Relaxed point defects in Cu9RhAl8 (P-3m1)

Each is one defect in a periodic cell, named by the atoms that it adds and removes. Nearby atoms may have rearranged, and its site needn't be the most stable one. Unless it was free, the lattice is the bulk crystal's, which may come from another functional.

One Cu vacancy (Al32Cu35Rh4), relaxed in r2SCAN:
71
Lattice="-8.3172 0 0 0 0 -15.333 12.4758 -7.2029 15.333" pbc="T T T"
Cu -4.159 0 -15.313
Cu -4.159 0 -12.766
Al -2.065 -1.209 -11.94
Al 2.065 -1.209 -11.94
Al -4.159 0 -10.219
Cu -2.074 -1.204 -9.381
Cu 2.074 -1.204 -9.381
Al 4.159 -2.465 -8.561
Al 0 -2.401 -8.541
Rh -2.056 -3.588 -7.655
Rh 2.056 -3.588 -7.655
Rh -4.159 0 -7.69
Rh 0 -0.027 -7.655
Al -6.221 -1.191 -6.808
Al -2.096 -1.191 -6.808
Cu 0 -2.401 -5.968
Cu 4.159 -2.429 -5.974
Al -2.077 -3.6 -5.104
Al 2.077 -3.6 -5.104
Al -4.159 0 -5.127
Al 0 -0.003 -5.104
Cu 4.159 -4.802 -4.218
Cu 8.317 -4.806 -4.164
Cu -6.234 -1.198 -4.164
Cu -2.083 -1.198 -4.164
Al 0 -2.401 -3.383
Al 4.159 -2.411 -3.402
Cu 2.082 -3.603 -2.533
Cu 6.235 -3.603 -2.533
Cu -4.159 0 -2.545
Al 0 -4.797 -1.593
Al 4.159 -4.802 -1.578
Al -2.075 -1.203 -1.593
Al 2.075 -1.203 -1.593
Cu 6.244 -6.006 -0.888
Cu 10.391 -6.006 -0.888
Cu -4.159 -2.394 -0.888
Cu 0 -2.401 -0.846
Cu 4.159 -7.189 -0.003
Cu 2.092 -3.609 -0.003
Cu 6.226 -3.609 -0.003
Cu 0 -4.786 0.871
Cu 4.159 -4.802 0.932
Cu -2.065 -1.208 0.871
Cu 2.065 -1.208 0.871
Al 6.249 -6.009 1.586
Al 10.386 -6.009 1.586
Al -4.159 -2.389 1.586
Al 0 -2.401 1.63
Cu 4.159 -7.184 2.538
Cu 2.095 -3.611 2.538
Cu 6.222 -3.611 2.538
Al 0 -4.786 3.393
Al 4.159 -4.802 3.466
Cu 2.082 -6.001 4.17
Cu 6.235 -6.001 4.17
Cu 0 -2.401 4.227
Cu 4.159 -2.404 4.17
Al 4.159 -7.123 5.137
Al 2.149 -3.642 5.137
Al 6.169 -3.642 5.137
Cu 0 -4.796 5.952
Al 2.135 -5.97 6.772
Al 6.182 -5.97 6.772
Al 4.159 -4.802 8.366
Al 8.317 -4.821 8.526
Cu 2.103 -5.989 9.359
Cu 6.214 -5.989 9.359
Al 2.088 -5.998 11.931
Al 6.23 -5.998 11.931
Cu 4.159 -7.2 12.8
